Relaxed structures: amorphous SiO2/HfO2 with an oxide layer of 50% B and 50% Ba

Each slab has the added oxide between SiO2 below and HfO2 above. Learned potentials melted, quenched and relaxed it. DFT then relaxed only its middle, for up to 12 steps.

A slab (B4Ba4Hf24O106Si24), relaxed in r2SCAN:
162
Lattice="10.5 0 0 0 10.5 0 0 0 29" pbc="T T F"
O 7.487 4.775 5.132
O 4.785 4.361 5.242
O 6.222 2.207 5.404
O 2.153 3.563 5.601
O 9.976 4.324 5.566
O 9.567 6.902 5.597
Si 6.265 3.812 5.691
O 1.538 8.068 5.817
O 0.274 1.742 5.891
Si 8.825 5.439 5.895
O 9.984 9.557 5.986
O 6.051 10.086 5.964
O 8.296 1.01 6.058
Si 0.625 3.317 6.136
Si 3.409 4.463 6.124
O 2.889 5.972 6.146
O 4.306 8.141 6.221
Si 10.488 8.053 6.335
Si 6.728 1.001 6.388
Si 9.77 0.587 6.479
Si 2.859 7.511 6.586
Si 5.507 8.925 6.968
O 6.395 3.799 7.311
O 8.242 5.737 7.382
O 6.797 7.999 7.406
O 0.604 3.731 7.69
O 3.838 4.085 7.658
O 6.477 1.127 8.016
O 0.049 7.833 7.987
O 9.853 0.628 8.086
Si 7.15 6.618 8.199
O 2.609 7.785 8.17
Si 5.287 4.387 8.32
O 4.895 9.647 8.286
O 5.663 5.964 8.387
Si 1.273 8.147 9.039
Si 5.696 0.245 9.195
Si 0.886 3.354 9.191
O 1.388 1.81 9.321
Si 0.301 0.595 9.395
O 1.104 9.713 9.483
O 7.836 6.747 9.641
O 5.348 3.789 9.79
O 1.881 4.417 9.844
O 9.952 3.483 9.918
O 4.684 1.21 10.027
O 6.603 9.891 10.297
O 7.593 2.57 10.411
O 1.324 7.348 10.441
O 9.807 0.98 10.656
Si 9.141 2.455 10.85
Si 6.414 3.534 10.967
Si 7.828 6.301 11.183
Si 2.316 4.428 11.4
Si 4.263 1.881 11.475
O 6.88 4.991 11.505
O 3.16 3.064 11.584
O 3.075 5.825 11.681
O 9.284 5.804 11.679
O 3.321 8.536 11.681
Si 2.283 7.28 11.781
Si 6.872 9.241 11.791
O 7.258 7.634 11.919
O 5.633 2.614 12.055
O 3.701 0.665 12.338
O 9.202 3.128 12.335
O 0.995 4.396 12.375
O 8.062 10.045 12.514
Si 9.884 4.62 12.654
O 5.56 9.402 12.72
Si 3.939 9.603 12.76
O 1.52 7.297 13.187
B 9.196 9.938 13.336
O 9.906 8.844 13.55
O 9.412 0.643 13.999
O 9.548 4.951 14.16
O 3.266 9.461 14.182
Ba 7.563 2.498 14.718
Hf 1.356 8.665 14.721
B 10.461 0.978 14.871
O 1.068 0.225 14.956
O 4.877 2.881 14.999
Ba 8.279 7.062 15.085
Ba 1.525 5.106 15.291
B 5.106 4.094 15.543
O 10.219 2.131 15.565
O 4.152 5.107 15.627
O 2.606 7.508 15.858
O 6.415 4.339 16.076
O 10.457 8.338 16.14
Ba 3.445 0.949 16.172
O 5.912 7.489 16.731
Hf 4.009 6.656 17.061
O 1.768 3.079 17.205
O 9.762 4.93 17.253
Hf 10.21 2.992 17.408
O 8.187 2.56 17.546
O 8.179 7.399 17.599
O 2.213 5.644 17.827
B 6.805 7.514 17.794
Hf 10.222 9.199 17.945
O 1.332 10.392 17.916
O 8.625 10.367 17.872
O 4.809 2.587 17.957
Hf 6.534 3.771 18.11
O 4.863 5.097 18.161
O 4.857 10.357 18.172
Hf 3.215 3.879 18.454
Hf 9.15 5.954 18.844
O 3.435 7.619 18.904
O 0.103 7.527 18.981
O 6.351 7.603 19.059
O 10.292 2.086 19.181
O 7.507 4.996 19.317
Hf 8.377 1.042 19.403
Hf 4.918 8.85 19.527
Hf 4.934 1.296 19.585
O 2.991 2.17 19.603
O 6.722 2.274 19.596
Hf 1.456 0.842 19.653
Hf 1.758 6.474 19.651
O 0.079 5.164 19.96
O 10.196 10.22 20.018
O 3.011 4.95 20.113
O 3.289 10.202 20.123
O 6.573 10.284 20.066
O 1.5 3.372 21.665
O 5.003 3.369 21.663
O 8.497 3.371 21.662
O 1.504 8.622 21.669
O 4.998 8.62 21.662
O 8.499 8.62 21.665
O 1.5 0.649 21.861
O 4.998 0.648 21.861
O 8.5 0.647 21.859
O 1.501 5.9 21.859
O 5 5.897 21.857
O 8.501 5.899 21.859
Hf 3.25 4.785 22.145
Hf 6.749 4.785 22.146
Hf 10.25 4.787 22.146
Hf 6.748 10.035 22.147
Hf 10.25 10.037 22.15
Hf 3.249 10.035 22.15
Hf 1.5 2.122 23.249
Hf 4.999 2.123 23.25
Hf 8.499 2.123 23.247
Hf 5 7.372 23.247
Hf 1.502 7.371 23.251
Hf 8.5 7.372 23.25
O 3.251 3.417 23.621
O 6.75 3.419 23.623
O 10.247 3.419 23.62
O 3.253 8.667 23.627
O 6.747 8.668 23.622
O 10.249 8.668 23.625
O 3.248 0.976 23.676
O 6.75 0.977 23.672
O 10.249 0.977 23.674
O 3.251 6.224 23.672
O 6.75 6.226 23.671
O 10.251 6.226 23.673

A slab (B4Ba4Hf24O106Si24), relaxed in r2SCAN:
162
Lattice="10.5 0 0 0 10.5 0 0 0 29" pbc="T T F"
O 8.751 1.072 5.149
O 0.899 1.515 5.265
O 9.747 3.645 5.356
O 7.981 8.925 5.426
O 6.188 0.344 5.626
O 9.071 6.394 5.633
O 3.649 1.097 5.68
Si 9.928 2.061 5.736
Si 7.746 10.481 5.866
O 7.373 4.471 6.005
Si 8.949 4.845 6.138
Si 2.13 1.106 6.264
Si 8.864 7.868 6.308
O 10.311 8.581 6.387
Si 5.07 1.144 6.479
O 5.533 2.681 6.645
O 1.906 10.106 6.84
Si 6.373 3.944 7.155
O 9.815 1.931 7.365
O 2.064 2.247 7.397
O 8.029 0.079 7.472
O 5.334 5.141 7.496
Si 0.784 9.171 7.524
O 9.45 4.824 7.695
O 8.181 7.773 7.793
O 4.922 0.519 7.979
O 1.421 7.861 8.209
Si 9.256 0.728 8.304
O 7.304 3.575 8.449
O 10.433 10.126 8.536
O 3.167 4.187 8.646
Si 4.35 5.271 8.765
O 3.718 6.763 8.844
Si 2.384 2.801 8.861
Si 8.444 4.676 8.982
Si 7.4 7.583 9.181
Si 4.306 0.546 9.427
O 7.633 5.965 9.434
Si 2.176 7.048 9.38
O 5.99 8.085 9.562
O 3.4 1.858 9.683
O 1.072 3.077 9.723
O 1.226 5.761 9.729
O 3.301 9.814 9.686
O 8.878 1.078 9.89
O 8.522 8.44 10.084
O 9.433 4.337 10.243
O 5.064 4.884 10.173
Si 0.544 4.458 10.4
O 5.452 0.51 10.573
O 2.224 7.844 10.83
Si 2.774 9.322 11.124
Si 9.122 0.863 11.487
Si 8.091 8.608 11.588
Si 5.163 4.559 11.718
O 1.657 10.344 11.699
Si 5.442 10.175 11.938
B 1.348 1.143 11.998
O 0.023 1.506 12.008
O 5.944 3.167 11.967
O 1.018 4.396 11.965
O 6.679 9.204 12.148
O 9.115 9.816 12.109
O 8.037 7.076 12.166
O 4.034 9.383 12.206
O 7.991 1.632 12.389
O 2.297 2.058 12.373
O 3.689 4.383 12.438
O 6.009 5.71 12.491
Si 2.228 3.656 12.785
B 6.948 6.631 12.88
Si 6.568 2.106 12.989
O 5.587 0.791 13.164
O 6.833 7.158 14.117
O 0.363 7.473 14.284
O 1.994 3.835 14.352
O 6.641 2.755 14.484
B 1.441 7.881 14.981
O 1.804 9.207 15.011
Ba 9.7 9.541 14.995
Ba 10.378 5.132 15.186
B 7.485 3.547 15.284
O 7.128 4.898 15.334
Ba 4.188 9.533 15.297
Ba 3.978 5.02 15.42
Si 7.034 6.545 15.633
O 8.6 3.013 15.83
O 2.097 6.975 15.851
O 8.486 7.168 16.019
O 5.551 7.08 16.116
O 0.053 0.894 17.611
O 3.57 3.335 17.607
O 0.202 3.39 17.618
O 0.013 8.611 17.582
O 3.602 0.822 17.651
O 7.015 0.885 17.682
O 6.884 3.354 17.733
O 0.069 6.098 17.741
O 3.651 8.584 17.671
O 3.609 6.068 17.829
O 7.08 6.066 17.823
O 7.07 8.604 17.81
Hf 8.789 2.254 17.853
Hf 1.836 7.382 17.931
Hf 1.809 2.17 18.081
Hf 8.825 7.409 18.089
Hf 5.3 2.152 18.165
Hf 5.351 7.407 18.169
Hf 0.089 4.757 19.241
Hf 0.043 10.026 19.163
Hf 3.564 9.972 19.227
Hf 7.105 10.04 19.239
O 8.83 3.627 19.326
Hf 3.551 4.728 19.299
Hf 7.043 4.714 19.279
O 1.803 8.894 19.361
O 1.836 3.578 19.523
O 8.861 8.903 19.518
O 8.82 0.942 19.608
O 5.25 3.583 19.591
O 5.306 8.919 19.564
O 1.81 0.911 19.657
O 5.305 0.907 19.719
O 1.811 6.142 19.667
O 8.842 6.119 19.722
O 5.331 6.106 19.751
O 0.073 5.004 21.383
O 3.565 4.996 21.38
O 7.066 4.997 21.378
O 3.567 10.248 21.375
O 7.071 10.247 21.376
O 0.065 10.253 21.378
O 0.068 2.281 21.569
O 3.568 2.274 21.572
O 7.07 2.274 21.572
O 0.07 7.529 21.571
O 3.568 7.523 21.574
O 7.07 7.524 21.572
Hf 1.816 1.163 21.858
Hf 5.317 1.161 21.859
Hf 8.82 1.161 21.861
Hf 1.818 6.411 21.866
Hf 5.318 6.41 21.863
Hf 8.82 6.412 21.862
Hf 0.069 3.747 22.963
Hf 3.567 3.745 22.963
Hf 7.069 3.745 22.961
Hf 0.069 8.999 22.962
Hf 3.569 8.997 22.96
Hf 7.07 8.996 22.961
O 1.818 5.04 23.342
O 5.317 5.038 23.336
O 8.816 5.039 23.333
O 1.817 10.291 23.33
O 5.318 10.289 23.332
O 8.817 10.29 23.336
O 1.816 2.597 23.387
O 5.319 2.597 23.386
O 8.82 2.598 23.389
O 5.319 7.848 23.386
O 8.82 7.848 23.389
O 1.818 7.851 23.39

A slab (B4Ba4Hf24O106Si24), relaxed in r2SCAN:
162
Lattice="10.5 0 0 0 10.5 0 0 0 30" pbc="T T F"
O 8.5 3.417 5.278
O 6.526 1.433 5.797
Si 7.221 2.867 6.198
O 3.839 0.305 6.366
O 5.876 3.805 6.411
Si 9.366 3.855 6.668
Si 5.399 0.698 6.763
O 9.153 5.465 6.82
O 0.466 3.497 6.888
O 6.089 9.77 7.031
O 1.533 9.385 7.217
Si 2.679 0.043 7.514
O 3.312 3.668 7.511
O 8.234 2.994 7.55
O 7.688 7.738 7.608
O 1.906 1.447 7.746
Si 4.943 3.433 7.721
Si 1.785 3.06 7.813
Si 8.811 6.591 7.941
O 5.182 1.82 7.953
O 10.291 7.312 8.133
Si 6.584 8.789 8.198
Si 1.046 8.331 8.396
O 2.461 7.602 8.84
O 5.242 8.067 8.821
O 5.672 4.279 8.901
O 3.459 9.999 8.86
O 8.081 5.749 9.138
O 7.314 9.8 9.247
O 1.367 3.552 9.309
Si 3.756 8.474 9.392
O 0.505 9.265 9.61
Si 6.857 4.944 9.873
O 3.334 4.834 10.253
Si 1.755 4.458 10.548
O 8.101 1.521 10.683
Si 7.663 10.478 10.653
O 4.499 2.335 10.798
O 7.562 3.919 10.919
O 0.635 5.529 10.921
O 6.099 5.984 10.886
O 3.703 8.398 10.989
Si 0.101 9.39 11.173
O 8.983 9.756 11.337
Si 3.798 3.692 11.353
O 6.163 10.445 11.36
Si 5.203 1.212 11.806
Si 7.727 2.608 11.847
O 2.206 3.455 11.821
O 0.127 7.956 11.878
O 1.201 10.345 11.938
Si 0.678 6.491 12.287
Si 5.626 5.715 12.424
Si 3.452 7.727 12.441
O 3.887 0.584 12.477
O 6.303 2.169 12.539
O 4.641 4.428 12.477
O 2.318 6.592 12.468
O 4.851 7.066 12.928
Si 2.475 10.453 13.002
O 8.8 2.577 13.087
O 6.858 5.361 13.385
O 2.892 8.911 13.414
O 10.411 5.926 13.514
O 2 0.873 14.227
Ba 8.067 8.646 14.323
Ba 0.935 3.784 14.38
O 7.618 0.708 14.683
Si 8.345 2.1 14.665
Si 6.711 4.788 14.947
O 7.578 3.429 15.178
O 5.182 4.432 15.229
B 2.913 1.107 15.353
O 9.71 2.074 15.681
O 2.926 2.448 15.731
O 3.707 0.139 15.761
O 2.442 5.312 15.754
O 7.308 5.99 15.802
O 6.223 8.585 15.893
Ba 2.692 8.005 16.355
Hf 3.691 4.121 16.513
O 9.774 8.263 16.55
O 1.058 0.338 16.856
Si 10.15 1.14 16.984
O 8.998 10.446 17.006
Ba 5.821 0.416 17.145
Hf 6.512 7.234 17.217
B 9.88 7.04 17.304
O 0.569 6.463 17.498
O 4.646 6.522 17.459
B 9.643 9.313 17.459
O 8.689 6.678 17.85
O 5.209 3.809 17.927
B 6.436 4.032 18.397
O 10.361 1.729 18.481
O 2.901 4.288 18.628
O 6.666 8.761 18.566
O 3.137 1.605 18.689
O 10.184 9.225 18.701
O 2.925 9.301 18.738
O 7.272 3.049 18.755
O 6.673 5.369 18.802
Hf 1.669 0.383 18.889
O 10.042 4.213 19.047
Hf 1.229 5.358 19.2
Hf 4.476 5.615 19.331
Hf 8.615 5.574 19.64
O 2.709 6.646 19.738
O 10.419 6.582 20.153
Hf 3.309 2.715 20.38
O 5.056 7.2 20.373
O 5.067 1.776 20.535
Hf 10.218 2.704 20.466
Hf 3.263 8.442 20.501
Hf 6.579 8.582 20.533
O 1.433 1.602 20.588
O 8.081 7.186 20.622
Hf 9.909 8.459 20.593
O 8.577 1.619 20.75
Hf 6.889 2.532 20.716
O 1.371 4.202 20.929
O 4.694 4.322 20.875
O 1.326 9.331 20.905
O 4.846 9.613 21.038
O 8.314 9.61 21.047
O 8.244 4.215 21.059
O 3.09 3.1 22.667
O 6.586 3.104 22.67
O 10.092 3.107 22.665
O 3.091 8.351 22.658
O 6.591 8.355 22.662
O 10.091 8.357 22.666
O 3.092 0.378 22.86
O 6.593 0.383 22.855
O 10.092 0.383 22.852
O 3.091 5.626 22.854
O 6.592 5.63 22.857
O 10.09 5.634 22.863
Hf 1.338 4.515 23.149
Hf 4.841 4.511 23.148
Hf 1.341 9.765 23.144
Hf 4.843 9.765 23.144
Hf 8.342 9.766 23.145
Hf 8.342 4.517 23.151
Hf 10.093 1.85 24.247
Hf 3.092 7.099 24.242
Hf 6.592 7.102 24.245
Hf 3.092 1.849 24.251
Hf 6.592 1.848 24.25
Hf 10.092 7.104 24.251
O 1.338 3.142 24.623
O 4.837 3.144 24.627
O 8.344 3.142 24.621
O 1.344 8.394 24.617
O 4.841 8.394 24.616
O 8.341 8.396 24.619
O 1.34 0.7 24.673
O 4.844 0.702 24.672
O 8.343 0.701 24.673
O 1.344 5.953 24.674
O 4.841 5.952 24.668
O 8.339 5.954 24.679

A slab (B4Ba4Hf24O106Si24), relaxed in r2SCAN:
162
Lattice="10.5 0 0 0 10.5 0 0 0 29" pbc="T T F"
O 1.021 2.878 5.281
O 8.848 3.365 5.261
O 9.662 0.844 5.411
O 3.728 3.622 5.446
O 8.934 8.699 5.408
O 1.872 5.429 5.467
O 8.555 5.945 5.49
O 5.6 1.878 5.749
O 6.349 4.383 5.742
Si 10.038 2.383 5.8
Si 2.183 3.877 5.876
Si 7.954 4.515 6.007
O 3.03 7.819 6.095
Si 8.817 10.15 6.143
Si 5.149 3.364 6.194
Si 9.135 7.288 6.209
O 4.617 9.996 6.263
O 7.244 10.468 6.26
Si 1.817 6.752 6.423
O 0.26 7.228 6.387
Si 5.798 0.552 6.639
Si 4.233 8.568 6.929
O 5.679 7.827 7.125
O 10.024 2.492 7.428
O 2.139 3.711 7.497
O 8.171 4.303 7.622
O 8.223 7.359 7.568
O 9.385 9.998 7.644
O 4.959 3.397 7.822
O 2.187 6.271 7.934
O 5.723 0.973 8.221
Si 6.803 7.678 8.294
Si 9.48 3.697 8.37
O 3.749 8.803 8.444
O 1.15 9.013 8.441
O 0.044 4.913 8.473
Si 1.66 4.864 8.529
Si 10.202 9.527 8.925
Si 5.41 2.359 8.984
O 6.943 9.001 9.206
O 6.359 6.489 9.306
Si 2.47 8.791 9.442
O 10.326 0.428 9.695
O 6.657 2.99 9.813
O 9.274 2.955 9.791
O 2.253 4.707 10.008
O 9.392 8.58 9.97
O 4.29 2.076 10.142
Si 10.274 1.815 10.44
O 1.262 2.41 10.393
O 2.658 7.451 10.375
Si 7.906 9.055 10.538
O 2.305 9.954 10.588
Si 6.467 6.514 10.916
Si 1.629 3.777 11.208
Si 6.908 3.607 11.287
O 7.292 5.18 11.338
O 7.428 7.721 11.447
O 7.7 10.314 11.432
O 5.019 6.707 11.616
Si 4.247 2.549 11.678
Si 3.431 7.187 11.811
O 9.861 1.521 11.973
O 5.426 3.621 11.984
O 0.419 4.349 12.007
O 2.914 3.319 12.134
Si 2.124 9.612 12.195
O 7.872 2.814 12.261
O 3.523 8.722 12.457
B 8.83 1.95 12.722
O 0.835 8.841 12.7
O 4.485 1.407 12.819
O 2.713 6.185 12.793
Ba 10.29 6.508 12.804
O 2.103 0.511 13.086
Ba 6.2 9.64 13.35
Si 3.34 1.076 13.981
O 8.805 1.625 14.046
Ba 4.109 4.667 14.335
O 3.948 10.273 14.713
O 9.532 4.977 14.939
Ba 10.46 10.173 14.917
O 3.075 2.279 15.016
O 8.091 8.821 14.952
O 6.894 3.274 15.439
Hf 8.922 3.079 15.464
O 0.357 2.352 15.773
O 5.264 8.091 15.97
O 6.2 0.232 16.087
B 10.105 5.271 16.151
O 0.693 6.061 16.283
O 3.753 6.148 16.407
B 4.259 7.373 16.534
Hf 7.331 9.115 16.651
Hf 4.124 10.041 16.657
O 2.195 0.225 16.78
Hf 1.878 2.187 16.94
Hf 6.372 2.151 16.969
O 8.423 1.938 17.072
O 9.532 4.54 17.209
O 3.485 8.127 17.51
O 9.071 9.782 17.481
O 4.385 1.357 17.558
O 2.706 4.011 17.674
Hf 1.934 6.402 17.832
O 7.955 7.427 17.814
O 5.699 3.739 18.033
O 0.849 8.027 18.317
O 5.625 9.413 18.323
O 0.369 2.277 18.532
Hf 8.914 1.047 18.857
O 6.823 1.166 18.863
B 7.458 6.66 18.862
Hf 4.17 4.246 19.037
Hf 9.584 8.14 19.023
Hf 10.077 4.04 19.129
O 6.151 6.594 19.143
O 0.873 5.479 19.182
Hf 4.637 7.965 19.349
Hf 4.938 0.781 19.426
O 3.468 6.233 19.498
O 8.538 6.254 19.662
O 3.716 2.498 19.822
O 8.614 2.812 19.808
O 3.652 9.713 19.833
O 8.748 9.74 19.859
O 4.667 0.928 21.434
O 9.914 0.925 21.415
O 4.665 4.427 21.433
O 9.915 4.42 21.418
O 4.668 7.922 21.433
O 9.915 7.926 21.416
O 2.139 0.924 21.621
O 7.386 0.922 21.618
O 2.14 4.421 21.624
O 7.385 4.423 21.612
O 2.142 7.926 21.623
O 7.386 7.921 21.609
Hf 3.257 2.672 21.919
Hf 8.503 2.673 21.896
Hf 3.258 6.174 21.917
Hf 8.505 6.172 21.896
Hf 3.255 9.675 21.916
Hf 8.503 9.672 21.895
Hf 0.662 0.922 23.004
Hf 5.922 0.921 23.016
Hf 0.666 4.42 23.006
Hf 5.922 4.422 23.013
Hf 0.666 7.923 23.004
Hf 5.924 7.92 23.011
O 1.814 2.67 23.441
O 4.628 2.676 23.393
O 7.07 2.673 23.429
O 9.872 2.672 23.371
O 1.813 6.173 23.433
O 4.626 6.174 23.393
O 7.071 6.172 23.427
O 9.873 6.173 23.371
O 1.812 9.673 23.437
O 4.626 9.675 23.388
O 7.07 9.666 23.429
O 9.87 9.678 23.37

A slab (B4Ba4Hf24O106Si24), relaxed in r2SCAN:
162
Lattice="10.5 0 0 0 10.5 0 0 0 29" pbc="T T F"
O 0.058 4.29 5.039
O 0.013 8.662 5.031
O 9.067 2.102 5.147
O 8.322 10.027 5.109
O 1.52 6.485 5.281
O 8.272 7.332 5.304
O 6.614 1.457 5.428
O 2.605 4.09 5.404
O 2.578 8.879 5.37
O 8.034 4.657 5.501
Si 9.26 3.594 5.707
Si 9.034 8.709 5.68
Si 8.101 0.973 5.783
Si 1.323 4.971 5.778
Si 1.286 8.006 5.759
O 4.821 10.1 5.794
O 4.25 2.17 5.888
O 4.728 7.453 5.925
O 4.949 4.838 6.226
Si 3.943 8.838 6.22
Si 5.319 1.043 6.284
Si 3.852 3.66 6.316
Si 8.076 6.075 6.308
Si 5.199 6.271 6.931
O 6.773 6.34 7.192
O 9.481 3.463 7.325
O 9.126 8.83 7.305
O 8.233 0.871 7.406
O 1.112 4.947 7.406
O 9.29 6.03 7.389
O 1.049 8.034 7.371
O 3.565 8.89 7.8
O 5.707 0.946 7.874
O 3.523 3.583 7.876
Si 10.117 4.784 8.029
Si 10.39 8.672 8.307
O 4.507 6.543 8.378
Si 7.152 0.854 8.625
O 1.491 1.993 8.653
O 0.272 10.137 8.832
Si 4.332 8.046 8.96
O 5.909 8.443 9.047
Si 2.804 2.88 9.132
O 10.142 7.67 9.543
Si 0.607 0.997 9.613
O 7.275 2.142 9.611
O 10.145 4.718 9.602
O 7.629 10.15 9.596
O 3.694 1.782 9.98
O 9.766 1.694 10.178
O 2.444 4.018 10.225
Si 6.85 8.92 10.245
O 3.691 8.326 10.424
Si 8.359 2.173 10.828
O 1.513 0.632 10.902
O 7.917 7.897 10.92
Si 9.523 7.591 11.016
Si 9.864 4.599 11.183
Si 2.956 1.23 11.34
O 8.537 3.697 11.38
O 5.906 9.244 11.503
O 9.599 6.125 11.696
Si 4.296 9.033 11.801
Si 2.233 3.976 11.862
O 3.756 0.033 12.035
O 0.577 3.964 12.003
O 10.276 8.644 11.956
O 7.8 1.29 12.054
O 2.749 2.478 12.353
O 2.858 5.146 12.683
B 8.155 0.477 13.108
O 4.233 8.154 13.115
O 9.532 0.289 13.307
Si 10.324 9.375 13.422
Ba 6.719 7.717 13.678
O 7.255 10.398 13.911
O 1.281 9.512 14.017
Ba 2.296 6.932 14.216
O 9.431 8.364 14.383
O 6.958 5.221 14.974
O 4.886 3.338 15.185
B 8.183 4.799 15.342
O 9.298 5.64 15.398
B 4.237 2.485 15.832
O 8.392 3.593 15.98
Hf 9.384 7.629 16.213
Ba 1.503 0.01 16.319
Ba 6.828 0.498 16.261
O 1.538 4.625 16.293
O 7.385 8.26 16.284
O 4.947 6.535 16.382
O 0.861 7.762 16.397
O 3.815 1.575 16.607
Hf 5.759 4.785 16.583
Hf 10.099 4.274 16.924
O 0.301 2.367 17.172
B 2.485 5.015 17.156
O 3.67 4.345 17.526
Hf 6.043 7.698 17.677
O 9.787 9.04 17.756
O 5.16 9.489 17.831
O 6.023 2.899 17.858
O 6.96 5.691 17.926
O 2.302 6.166 17.897
O 9.819 6.142 17.956
Hf 0.925 7.675 18.491
O 2.321 9.113 18.497
O 8.091 0.786 18.604
Hf 4.174 2.381 18.826
O 9.245 3.664 18.755
O 2.388 1.581 19.01
Hf 0.531 2.252 19.114
O 7.572 7.969 19.059
Hf 7.571 2.679 19.164
O 4.557 7.379 19.294
Hf 3.986 9.417 19.511
Hf 8.927 9.598 19.495
Hf 3.381 5.74 19.601
Hf 8.365 6.121 19.558
O 5.024 0.849 19.813
O 1.382 4.017 19.806
O 0.083 0.337 19.883
O 4.358 3.951 20.009
O 10.009 7.836 20.069
O 7.072 4.437 20.234
O 1.878 6.872 20.322
O 7.563 1.857 21.01
O 10.183 2.379 21.177
O 9.793 5.515 21.245
O 2.703 10.001 21.17
O 7.642 6.677 21.384
O 7.814 9.508 21.439
O 4.225 5.891 21.5
O 5.13 9.266 21.581
Hf 0.733 4.06 21.745
Hf 6.159 0.611 21.849
Hf 1.018 0.715 21.781
Hf 5.717 4.373 21.766
O 5.022 2.451 21.921
Hf 0.625 7.322 22.003
O 0.167 9.291 22.117
O 2.045 2.611 22.273
Hf 6.296 7.795 22.528
Hf 8.716 2.296 22.691
O 7.35 3.791 22.813
O 1.661 5.517 22.752
Hf 8.505 5.604 22.908
Hf 3.504 9.431 22.984
Hf 8.889 9.575 23.15
O 6.227 5.867 23.215
O 2.208 7.845 23.21
O 10.037 0.847 23.302
O 9.813 3.985 23.334
Hf 3.515 6.104 23.315
O 7.539 0.753 23.357
Hf 3.631 2.202 23.354
O 9.588 7.264 23.394
O 2.31 0.493 23.514
O 4.823 0.512 23.474
O 4.593 7.817 23.748
O 3.962 4.152 23.829
O 7.355 8.553 23.921

A slab (B4Ba4Hf24O106Si24), relaxed in r2SCAN:
162
Lattice="10.5 0 0 0 10.5 0 0 0 29" pbc="T T F"
O 4.976 3.59 5.213
O 7.311 4.863 5.265
O 5.118 6.359 5.274
O 6.064 8.851 5.326
O 5.819 0.955 5.415
O 8.28 0.032 5.546
O 8.697 2.614 5.519
O 0.345 1.408 5.592
O 3.318 1.573 5.692
Si 5.746 4.946 5.73
O 3.46 8.271 5.929
Si 4.845 2.131 5.965
O 9.864 5.05 6.023
Si 5.002 7.804 6.003
Si 6.719 10.214 5.95
Si 9.296 1.217 6.096
Si 8.514 4.124 6.077
Si 1.825 1.175 6.27
O 1.703 10.051 6.275
O 1.164 7.209 6.481
Si 2.095 8.552 6.755
Si 0.31 5.913 7.054
O 5.679 4.941 7.362
O 5.481 2.404 7.475
O 1.847 2.175 7.558
O 7.958 3.794 7.574
O 5.318 7.782 7.603
O 6.62 9.999 7.588
O 9.252 0.925 7.725
O 1.253 4.799 7.787
Si 6.4 3.652 8.046
O 9.771 6.56 8.08
O 2.117 8.838 8.354
Si 1.799 3.466 8.536
Si 5.643 9.071 8.537
O 8.858 8.914 8.754
O 4.357 10.012 8.854
Si 9.057 0.013 9.044
Si 9.405 7.5 9.327
O 3.192 3.72 9.352
Si 2.841 9.806 9.441
O 0.772 2.935 9.65
O 6.431 3.842 9.608
O 2.208 0.699 9.844
O 10.41 0.137 9.906
O 7.862 0.619 9.983
O 8.252 6.674 10.114
O 6.074 8.586 10.052
Si 0.697 1.495 10.447
O 0.089 7.719 10.443
O 3.121 5.967 10.486
Si 3.344 4.384 10.822
O 2.862 8.799 10.761
O 9.693 2.099 11.222
Si 6.351 3.865 11.195
Si 8.232 1.482 11.327
Si 3.08 7.312 11.361
O 4.772 4.061 11.527
Si 5.846 8.372 11.649
O 6.997 2.488 11.688
Si 8.053 6.403 11.687
O 1.518 1.664 11.925
O 7.227 5.043 11.892
O 2.249 3.966 11.977
O 4.561 7.417 12.018
Si 0.2 7.578 12.066
O 7.157 7.63 12.29
O 1.792 7.094 12.388
B 1.571 2.891 12.535
O 9.517 6.449 12.452
O 5.586 9.721 12.506
O 8.189 0.515 12.628
O 0.001 8.808 13.039
Ba 2.176 10.136 13.596
O 1.052 2.998 13.778
B 5.585 9.861 13.897
Si 7.858 0.719 14.169
O 4.692 5.739 14.494
O 6.879 9.933 14.527
O 4.516 9.983 14.649
O 6.974 2.005 14.697
Ba 2.135 5.46 14.904
O 9.161 0.598 15.091
O 8.875 3.395 15.051
B 5.563 6.355 15.117
Ba 9.143 8.29 15.213
B 7.581 3.117 15.318
Hf 0.016 2.292 15.373
O 6.404 7.03 15.816
O 1.156 0.631 15.858
O 0.916 7.411 16.108
O 6.858 3.788 16.246
O 1.248 3.535 16.301
Ba 5.896 0.3 16.939
O 9.988 2.069 17.641
O 4.757 5.564 17.732
O 4.573 8.746 17.672
O 9.993 9.155 17.724
Hf 0.811 0.308 17.756
O 4.884 2.439 17.82
O 2.116 5.588 17.829
O 10.136 5.487 17.925
Hf 5.929 7.312 17.895
Hf 6.088 4.049 18.048
Hf 0.899 7.312 18.032
O 7.41 8.57 18.085
Hf 1.026 3.849 18.213
O 1.992 9.309 18.277
O 2.02 1.757 18.483
O 7.184 5.88 18.602
O 7.705 0.48 19.122
O 7.73 3.537 19.137
Hf 8.802 9.245 19.312
Hf 8.928 1.971 19.39
Hf 3.72 2.209 19.404
Hf 8.884 5.396 19.416
Hf 3.492 5.613 19.377
Hf 3.598 8.951 19.384
O 2.352 7.282 19.644
O 2.463 3.893 19.659
O 4.464 0.311 19.792
O 10.238 0.319 19.825
O 4.963 7.316 19.828
O 9.831 7.336 19.763
O 10.181 3.752 19.891
O 4.978 3.93 19.902
O 3.71 2.076 21.526
O 8.961 2.072 21.525
O 3.712 5.569 21.521
O 8.96 5.574 21.521
O 3.71 9.085 21.518
O 8.958 9.084 21.517
O 0.986 2.074 21.724
O 6.236 2.071 21.715
O 0.983 5.571 21.718
O 6.234 5.567 21.721
O 0.983 9.076 21.714
O 6.232 9.071 21.718
Hf 5.117 0.322 22.007
Hf 10.367 0.324 22.009
Hf 5.117 3.818 22.012
Hf 10.369 3.821 22.012
Hf 5.123 7.319 22.008
Hf 10.37 7.324 22.005
Hf 2.454 2.073 23.112
Hf 7.7 2.069 23.107
Hf 2.455 5.571 23.103
Hf 7.705 5.568 23.106
Hf 2.454 9.076 23.102
Hf 7.705 9.073 23.103
O 1.301 0.321 23.536
O 3.743 0.324 23.48
O 6.55 0.322 23.532
O 8.992 0.321 23.482
O 1.304 3.825 23.538
O 3.745 3.823 23.484
O 6.553 3.817 23.537
O 8.993 3.823 23.481
O 1.308 7.324 23.526
O 3.747 7.325 23.474
O 6.558 7.319 23.533
O 8.997 7.325 23.474
